Relaxed structures from a DFT study of thiophene adsorbed on bare RuAl(110)

They can include metastable forms and reference structures, such as a clean host or a free molecule. Learned potentials proposed many of the starting structures, and made any amorphous part.

A slab (Al32C4H4Ru32S), relaxed in r2SCAN+rVV10 with the first 32 atoms held:
73
Lattice="11.9071 0 0 -5.9535 8.4196 0 0 0 27" pbc="T T F"
Al 1.488 0 5
Al 4.465 0 5
Al 7.442 0 5
Al 10.419 0 5
Ru 0 2.105 5
Ru 2.977 2.105 5
Ru 5.954 2.105 5
Ru 8.93 2.105 5
Al -1.488 4.21 5
Al 1.488 4.21 5
Al 4.465 4.21 5
Al 7.442 4.21 5
Ru -2.977 6.315 5
Ru 0 6.315 5
Ru 2.977 6.315 5
Ru 5.954 6.315 5
Ru 0 0 7.105
Ru 2.977 0 7.105
Ru 5.954 0 7.105
Ru 8.93 0 7.105
Al -1.488 2.105 7.105
Al 1.488 2.105 7.105
Al 4.465 2.105 7.105
Al 7.442 2.105 7.105
Ru -2.977 4.21 7.105
Ru 0 4.21 7.105
Ru 2.977 4.21 7.105
Ru 5.954 4.21 7.105
Al -4.465 6.315 7.105
Al -1.488 6.315 7.105
Al 1.488 6.315 7.105
Al 4.465 6.315 7.105
Al 1.483 0.021 9.212
Al 4.451 0 9.188
Al 7.458 0.018 9.195
Al 10.412 0.017 9.227
Ru -0.007 2.102 9.214
Ru 2.985 2.12 9.215
Ru 5.949 2.101 9.193
Ru 8.944 2.123 9.187
Al -1.483 4.223 9.194
Al 1.482 4.197 9.204
Al 4.461 4.191 9.247
Al 7.436 4.204 9.174
Ru -2.973 6.318 9.175
Ru -0.003 6.323 9.192
Ru 2.954 6.307 9.182
Ru 5.984 6.317 9.16
Al 4.508 6.269 11.044
Al 7.441 2.053 11.242
Al -4.435 6.354 11.236
Ru 2.981 0.008 11.296
Al 1.477 2.102 11.28
Al 4.485 2.097 11.268
Al 10.386 2.114 11.28
Ru -0.019 4.205 11.286
Ru 8.881 4.205 11.261
Al -1.511 6.291 11.295
Al 1.49 6.285 11.28
Ru -0.019 8.385 11.262
Ru 5.999 4.241 11.402
Ru 2.947 8.371 11.37
Ru 5.873 8.375 11.442
Ru 2.971 4.222 11.487
C 5.176 5.24 13.105
C 3.188 7.114 13.102
C 2.762 5.665 13.274
S 5.047 7.157 13.259
C 3.832 4.723 13.411
H 5.995 4.933 13.77
H 1.874 5.509 13.882
H 2.781 7.759 13.889
H 3.739 3.872 14.079

A slab (Al32C4H4Ru32S), relaxed in r2SCAN+rVV10 with the first 32 atoms held:
73
Lattice="11.9071 0 0 -5.9535 8.4196 0 0 0 27" pbc="T T F"
Al 1.488 0 5
Al 4.465 0 5
Al 7.442 0 5
Al 10.419 0 5
Ru 0 2.105 5
Ru 2.977 2.105 5
Ru 5.954 2.105 5
Ru 8.93 2.105 5
Al -1.488 4.21 5
Al 1.488 4.21 5
Al 4.465 4.21 5
Al 7.442 4.21 5
Ru -2.977 6.315 5
Ru 0 6.315 5
Ru 2.977 6.315 5
Ru 5.954 6.315 5
Ru 0 0 7.105
Ru 2.977 0 7.105
Ru 5.954 0 7.105
Ru 8.93 0 7.105
Al -1.488 2.105 7.105
Al 1.488 2.105 7.105
Al 4.465 2.105 7.105
Al 7.442 2.105 7.105
Ru -2.977 4.21 7.105
Ru 0 4.21 7.105
Ru 2.977 4.21 7.105
Ru 5.954 4.21 7.105
Al -4.465 6.315 7.105
Al -1.488 6.315 7.105
Al 1.488 6.315 7.105
Al 4.465 6.315 7.105
Al 1.489 0.005 9.2
Ru 0.008 2.11 9.184
Ru 2.968 2.111 9.164
Ru 5.923 2.1 9.156
Ru 8.949 2.105 9.186
Al -1.484 4.229 9.193
Al 1.499 4.216 9.191
Al 4.48 4.225 9.217
Al 7.439 4.226 9.23
Ru -2.989 6.316 9.195
Ru 0.009 6.323 9.192
Ru 2.976 6.33 9.215
Ru 5.957 6.313 9.209
Al -1.492 8.412 9.191
Al 1.498 8.409 9.244
Al 4.468 8.41 9.202
Al 7.391 2.091 11.052
Al 4.403 2.117 11.211
Ru 0.007 0.006 11.278
Al 1.51 2.089 11.287
Al 10.42 2.1 11.254
Ru 0.033 4.186 11.273
Ru 2.984 4.218 11.288
Al -1.469 6.289 11.256
Al 1.485 6.312 11.268
Al 4.482 6.315 11.285
Al 7.438 6.316 11.283
Ru -2.956 8.404 11.279
Ru 5.921 0.018 11.388
Ru 6.011 4.121 11.432
Ru -2.937 4.234 11.366
Ru 8.941 0.032 11.512
C 6.917 2.649 13.045
C 6.812 1.135 13.077
C 9.218 1.325 13.317
C 8.068 0.476 13.435
S 8.653 3.098 13.351
H 5.868 0.746 13.508
H 6.213 3.196 13.685
H 10.079 1.17 13.96
H 2.105 8.029 14.087

A slab (Al32C4H4Ru32S), relaxed in r2SCAN+rVV10 with the first 32 atoms held:
73
Lattice="11.9071 0 0 -5.9535 8.4196 0 0 0 27" pbc="T T F"
Al 1.488 0 5
Al 4.465 0 5
Al 7.442 0 5
Al 10.419 0 5
Ru 0 2.105 5
Ru 2.977 2.105 5
Ru 5.954 2.105 5
Ru 8.93 2.105 5
Al -1.488 4.21 5
Al 1.488 4.21 5
Al 4.465 4.21 5
Al 7.442 4.21 5
Ru -2.977 6.315 5
Ru 0 6.315 5
Ru 2.977 6.315 5
Ru 5.954 6.315 5
Ru 0 0 7.105
Ru 2.977 0 7.105
Ru 5.954 0 7.105
Ru 8.93 0 7.105
Al -1.488 2.105 7.105
Al 1.488 2.105 7.105
Al 4.465 2.105 7.105
Al 7.442 2.105 7.105
Ru -2.977 4.21 7.105
Ru 0 4.21 7.105
Ru 2.977 4.21 7.105
Ru 5.954 4.21 7.105
Al -4.465 6.315 7.105
Al -1.488 6.315 7.105
Al 1.488 6.315 7.105
Al 4.465 6.315 7.105
Al 1.493 0.011 9.184
Al 4.477 0.004 9.193
Al 7.451 0.005 9.196
Al 10.422 0.011 9.211
Ru -0.005 2.103 9.19
Ru 2.976 2.111 9.202
Ru 5.959 2.117 9.207
Ru 8.933 2.106 9.189
Al -1.487 4.219 9.186
Al 1.473 4.202 9.168
Al 4.483 4.194 9.236
Al 7.444 4.208 9.186
Ru -2.975 6.319 9.198
Ru -0.001 6.319 9.185
Ru 2.956 6.296 9.188
Ru 5.95 6.326 9.213
Al -1.485 2.168 11.24
Al 4.386 6.243 11.179
Ru 5.996 0.008 11.283
Al 1.475 2.076 11.269
Al 4.48 2.059 11.256
Al 7.49 2.103 11.269
Ru -2.975 4.24 11.265
Ru 0.024 4.219 11.268
Al -1.46 6.324 11.309
Al 1.473 6.324 11.281
Al 7.405 6.342 11.292
Ru -2.967 8.398 11.269
Ru 0.008 0.03 11.39
Ru 2.973 4.172 11.379
Ru 5.981 4.216 11.449
Ru 3.039 8.367 11.359
C 4.545 7.684 12.739
C 6.21 5.628 13.197
C 5.775 7.085 13.204
S 3.608 4.526 13.512
C 5.378 4.475 13.464
H 4.053 8.325 13.488
H 7.182 5.539 13.689
H 5.804 3.705 14.104
H 6.183 7.567 14.095

A slab (Al32C4H4Ru32S), relaxed in r2SCAN+rVV10 with the first 32 atoms held:
73
Lattice="11.9071 0 0 -5.9535 8.4196 0 0 0 27" pbc="T T F"
Al 1.488 0 5
Al 4.465 0 5
Al 7.442 0 5
Al 10.419 0 5
Ru 0 2.105 5
Ru 2.977 2.105 5
Ru 5.954 2.105 5
Ru 8.93 2.105 5
Al -1.488 4.21 5
Al 1.488 4.21 5
Al 4.465 4.21 5
Al 7.442 4.21 5
Ru -2.977 6.315 5
Ru 0 6.315 5
Ru 2.977 6.315 5
Ru 5.954 6.315 5
Ru 0 0 7.105
Ru 2.977 0 7.105
Ru 5.954 0 7.105
Ru 8.93 0 7.105
Al -1.488 2.105 7.105
Al 1.488 2.105 7.105
Al 4.465 2.105 7.105
Al 7.442 2.105 7.105
Ru -2.977 4.21 7.105
Ru 0 4.21 7.105
Ru 2.977 4.21 7.105
Ru 5.954 4.21 7.105
Al -4.465 6.315 7.105
Al -1.488 6.315 7.105
Al 1.488 6.315 7.105
Al 4.465 6.315 7.105
Ru -0.033 2.115 9.143
Ru 2.982 2.095 9.153
Ru 5.973 2.099 9.156
Ru 8.93 2.104 9.174
Al -1.502 4.222 9.217
Al 1.486 4.231 9.196
Al 4.468 4.223 9.215
Al 7.44 4.209 9.222
Ru -2.986 6.332 9.214
Ru 0.005 6.313 9.207
Ru 2.987 6.294 9.216
Ru 5.956 6.31 9.211
Al -4.482 8.403 9.218
Al -1.476 8.391 9.229
Al 1.501 8.402 9.196
Al 4.476 8.413 9.219
Al 1.441 2.143 11.015
Al 4.5 2.118 11.058
Ru 8.936 0.014 11.287
Al -1.498 2.122 11.267
Al 7.433 2.102 11.265
Ru 5.91 4.238 11.333
Ru 8.911 4.191 11.306
Ru 0.023 4.255 11.304
Al -1.502 6.265 11.269
Al 1.526 6.323 11.289
Al 4.458 6.349 11.298
Al 7.435 6.288 11.27
Ru 0.09 0.087 11.422
Ru -0.018 8.412 11.396
Ru 2.977 0.023 11.518
Ru 2.94 4.088 11.567
C 1.57 1.075 12.71
S 4.55 0.824 13.045
C 4.278 2.812 13.05
C 1.762 2.606 13.079
C 2.983 3.225 13.53
H 1.288 0.57 13.64
H 0.875 3.003 13.585
H 5.135 3.239 13.584
H 2.922 3.944 14.343

A slab (Al32C4H4Ru32S), relaxed in rev-vdW-DF2 with the first 32 atoms held:
73
Lattice="11.9714 0 0 -5.9857 8.465 0 0 0 27.1458" pbc="T T F"
Al 1.496 0 5.027
Al 4.489 0 5.027
Al 7.482 0 5.027
Al 10.475 0 5.027
Ru 0 2.116 5.027
Ru 2.993 2.116 5.027
Ru 5.986 2.116 5.027
Ru 8.978 2.116 5.027
Al -1.496 4.233 5.027
Al 1.496 4.233 5.027
Al 4.489 4.233 5.027
Al 7.482 4.233 5.027
Ru -2.993 6.349 5.027
Ru 0 6.349 5.027
Ru 2.993 6.349 5.027
Ru 5.986 6.349 5.027
Ru 0 0 7.143
Ru 2.993 0 7.143
Ru 5.986 0 7.143
Ru 8.978 0 7.143
Al -1.496 2.116 7.143
Al 1.496 2.116 7.143
Al 4.489 2.116 7.143
Al 7.482 2.116 7.143
Ru -2.993 4.233 7.143
Ru 0 4.233 7.143
Ru 2.993 4.233 7.143
Ru 5.986 4.233 7.143
Al -4.489 6.349 7.143
Al -1.496 6.349 7.143
Al 1.496 6.349 7.143
Al 4.489 6.349 7.143
Al 4.477 0 9.227
Al 7.499 0.017 9.238
Ru 5.982 2.112 9.245
Ru 8.991 2.132 9.242
Al -1.491 4.243 9.232
Al 7.473 4.225 9.216
Ru 2.966 6.341 9.221
Ru -2.989 6.352 9.226
Ru -0.005 6.354 9.239
Ru 6.018 6.352 9.204
Al 1.487 0.023 9.259
Al 10.47 0.02 9.272
Ru -0.007 2.112 9.268
Ru 3.002 2.133 9.267
Al 1.496 4.218 9.251
Al 4.486 4.213 9.294
Al 4.523 6.311 11.101
Ru 3.007 0.005 11.334
Al 4.512 2.113 11.349
Al 7.48 2.067 11.333
Ru -0.02 4.225 11.327
Ru 8.933 4.228 11.3
Al 1.492 6.315 11.347
Al -4.461 6.387 11.32
Ru -0.018 8.43 11.304
Al 1.489 2.112 11.367
Al 10.441 2.12 11.365
Ru 6.031 4.269 11.448
Al -1.515 6.323 11.382
Ru 2.968 8.408 11.416
Ru 3.004 4.253 11.537
Ru 5.908 8.425 11.483
C 5.261 5.252 13.193
C 3.261 7.151 13.164
C 2.832 5.7 13.336
S 5.128 7.193 13.34
C 3.899 4.747 13.47
H 6.051 4.954 13.905
H 1.935 5.545 13.946
H 2.847 7.803 13.953
H 3.792 3.89 14.143

A slab (Al32C4H4Ru32S), relaxed in vdW-DF2 with the first 32 atoms held:
73
Lattice="12.2309 0 0 -6.1155 8.6486 0 0 0 27.7344" pbc="T T F"
Al 1.528 0 5.136
Al 4.586 0 5.136
Al 7.644 0 5.136
Al 10.702 0 5.136
Ru 0 2.162 5.136
Ru 3.058 2.162 5.136
Ru 6.116 2.162 5.136
Ru 9.173 2.162 5.136
Al -1.529 4.324 5.136
Al 1.529 4.324 5.136
Al 4.586 4.324 5.136
Al 7.644 4.324 5.136
Ru -3.058 6.487 5.136
Ru 0 6.487 5.136
Ru 3.058 6.487 5.136
Ru 6.116 6.487 5.136
Ru 0 0 7.298
Ru 3.058 0 7.298
Ru 6.116 0 7.298
Ru 9.173 0 7.298
Al -1.528 2.162 7.298
Al 1.529 2.162 7.298
Al 4.586 2.162 7.298
Al 7.644 2.162 7.298
Ru -3.058 4.324 7.298
Ru 0 4.324 7.298
Ru 3.058 4.324 7.298
Ru 6.116 4.324 7.298
Al -4.586 6.487 7.298
Al -1.528 6.487 7.298
Al 1.529 6.487 7.298
Al 4.586 6.487 7.298
Al 4.596 0.001 9.432
Al 7.635 0.001 9.429
Ru -0.001 2.155 9.445
Ru 3.062 2.156 9.433
Ru 6.116 2.165 9.437
Ru 9.169 2.156 9.435
Al -1.533 4.322 9.428
Al 1.535 4.322 9.429
Al 4.582 4.327 9.428
Al 7.649 4.328 9.429
Ru -3.053 6.494 9.434
Ru 0.001 6.485 9.437
Ru 3.054 6.494 9.434
Ru 6.115 6.496 9.443
Al 1.513 0.002 9.456
Al 10.719 0.002 9.457
Ru 3.079 0.003 11.563
Al 1.534 2.172 11.584
Al 4.59 2.162 11.614
Al 7.644 2.166 11.617
Al 10.695 2.161 11.593
Ru -3.055 4.322 11.578
Ru -0.001 4.33 11.566
Ru 3.063 4.327 11.584
Ru 6.113 4.316 11.568
Al -1.528 6.484 11.614
Al 1.528 6.479 11.615
Al 4.589 6.488 11.584
Al 7.648 6.474 11.581
Ru 0.004 8.647 11.589
Ru 3.033 8.645 11.563
Ru 0.009 0.004 11.735
S 0.082 0.011 14.255
H -3.597 8.539 14.69
H 4.221 7.31 14.881
C -4.52 8.02 14.898
C 5.291 7.348 15.003
C -4.732 6.893 15.64
C 6.113 6.508 15.699
H -3.939 6.346 16.13
H 5.757 5.644 16.242

A slab (Al32C4H4Ru32S), relaxed in rev-vdW-DF2 with the first 32 atoms held:
73
Lattice="11.9714 0 0 -5.9857 8.465 0 0 0 27.1458" pbc="T T F"
Al 1.496 0 5.027
Al 4.489 0 5.027
Al 7.482 0 5.027
Al 10.475 0 5.027
Ru 0 2.116 5.027
Ru 2.993 2.116 5.027
Ru 5.986 2.116 5.027
Ru 8.978 2.116 5.027
Al -1.496 4.233 5.027
Al 1.496 4.233 5.027
Al 4.489 4.233 5.027
Al 7.482 4.233 5.027
Ru -2.993 6.349 5.027
Ru 0 6.349 5.027
Ru 2.993 6.349 5.027
Ru 5.986 6.349 5.027
Ru 0 0 7.143
Ru 2.993 0 7.143
Ru 5.986 0 7.143
Ru 8.978 0 7.143
Al -1.496 2.116 7.143
Al 1.496 2.116 7.143
Al 4.489 2.116 7.143
Al 7.482 2.116 7.143
Ru -2.993 4.233 7.143
Ru 0 4.233 7.143
Ru 2.993 4.233 7.143
Ru 5.986 4.233 7.143
Al -4.489 6.349 7.143
Al -1.496 6.349 7.143
Al 1.496 6.349 7.143
Al 4.489 6.349 7.143
Al 7.51 -0.001 9.187
Ru -0.012 2.128 9.222
Ru 8.983 2.113 9.228
Al -1.513 4.237 9.225
Al 1.497 4.252 9.216
Ru 2.997 6.347 9.24
Ru 5.988 6.343 9.25
Al -4.504 8.457 9.24
Al 10.504 0.001 9.266
Ru 2.997 2.114 9.267
Ru 5.988 2.107 9.256
Al 4.486 4.243 9.251
Al 7.472 4.231 9.254
Ru -2.99 6.366 9.268
Ru -0.004 6.366 9.253
Al -1.494 8.456 9.253
Ru 8.92 0.018 11.312
Al 4.516 1.991 11.313
Al 1.465 2.211 11.256
Ru 8.982 4.171 11.328
Ru -0.033 4.251 11.286
Al 7.444 6.243 11.343
Al 1.529 6.324 11.35
Al 4.507 6.458 11.349
Ru 0.113 0.012 11.407
Al 7.467 2.124 11.363
Al 10.481 2.065 11.371
Ru 5.892 4.218 11.396
Ru 2.974 4.302 11.414
Al -1.544 6.267 11.387
Ru 0.067 8.409 11.395
Ru -3.017 8.461 11.499
C 4.305 3.325 12.788
C 1.847 1.004 12.939
S -1.386 7.977 13.089
H 5.071 3.937 13.349
H 1.058 0.4 13.459
C 3.043 3.287 13.484
C 2.026 2.247 13.583
H 1.251 2.514 14.316
H 2.908 4.044 14.269

A slab (Al32C4H4Ru32S), relaxed in vdW-DF2 with the first 32 atoms held:
73
Lattice="12.2309 0 0 -6.1155 8.6486 0 0 0 27.7344" pbc="T T F"
Al 1.528 0 5.136
Al 4.586 0 5.136
Al 7.644 0 5.136
Al 10.702 0 5.136
Ru 0 2.162 5.136
Ru 3.058 2.162 5.136
Ru 6.116 2.162 5.136
Ru 9.173 2.162 5.136
Al -1.529 4.324 5.136
Al 1.529 4.324 5.136
Al 4.586 4.324 5.136
Al 7.644 4.324 5.136
Ru -3.058 6.487 5.136
Ru 0 6.487 5.136
Ru 3.058 6.487 5.136
Ru 6.116 6.487 5.136
Ru 0 0 7.298
Ru 3.058 0 7.298
Ru 6.116 0 7.298
Ru 9.173 0 7.298
Al -1.528 2.162 7.298
Al 1.529 2.162 7.298
Al 4.586 2.162 7.298
Al 7.644 2.162 7.298
Ru -3.058 4.324 7.298
Ru 0 4.324 7.298
Ru 3.058 4.324 7.298
Ru 6.116 4.324 7.298
Al -4.586 6.487 7.298
Al -1.528 6.487 7.298
Al 1.529 6.487 7.298
Al 4.586 6.487 7.298
Al 7.665 0.001 9.383
Al 10.711 0 9.445
Ru -0.003 2.162 9.428
Ru 9.177 2.161 9.417
Al -1.537 4.319 9.418
Al 1.54 4.333 9.425
Al 7.636 4.324 9.438
Ru 3.057 6.481 9.425
Ru 6.117 6.482 9.425
Al -4.58 8.637 9.433
Ru 3.061 2.157 9.499
Ru 6.106 2.152 9.462
Al 4.577 4.334 9.45
Ru -3.044 6.498 9.467
Ru -0.004 6.505 9.463
Al -1.539 8.638 9.479
Ru -0.031 4.288 11.529
Ru 9.086 0.021 11.558
Al 4.631 2.047 11.586
Al 10.697 2.093 11.614
Al 1.504 2.219 11.595
Al 7.619 2.183 11.582
Ru 9.174 4.244 11.569
Ru 6.073 4.396 11.6
Al -1.581 6.362 11.613
Al 1.56 6.434 11.574
Al 7.632 6.419 11.554
Al 4.573 6.599 11.578
Ru -6.068 8.634 11.569
Ru 3.058 4.409 11.668
Ru 0.08 8.613 11.657
Ru 2.994 0.035 11.79
C 4.458 3.325 13.095
C 2.076 1.136 13.412
S -1.406 7.9 13.363
H 5.263 3.961 13.538
H 1.36 0.495 13.934
C 3.281 3.382 13.892
C 2.296 2.326 14.096
H 3.228 4.157 14.655
H 1.64 2.527 14.944
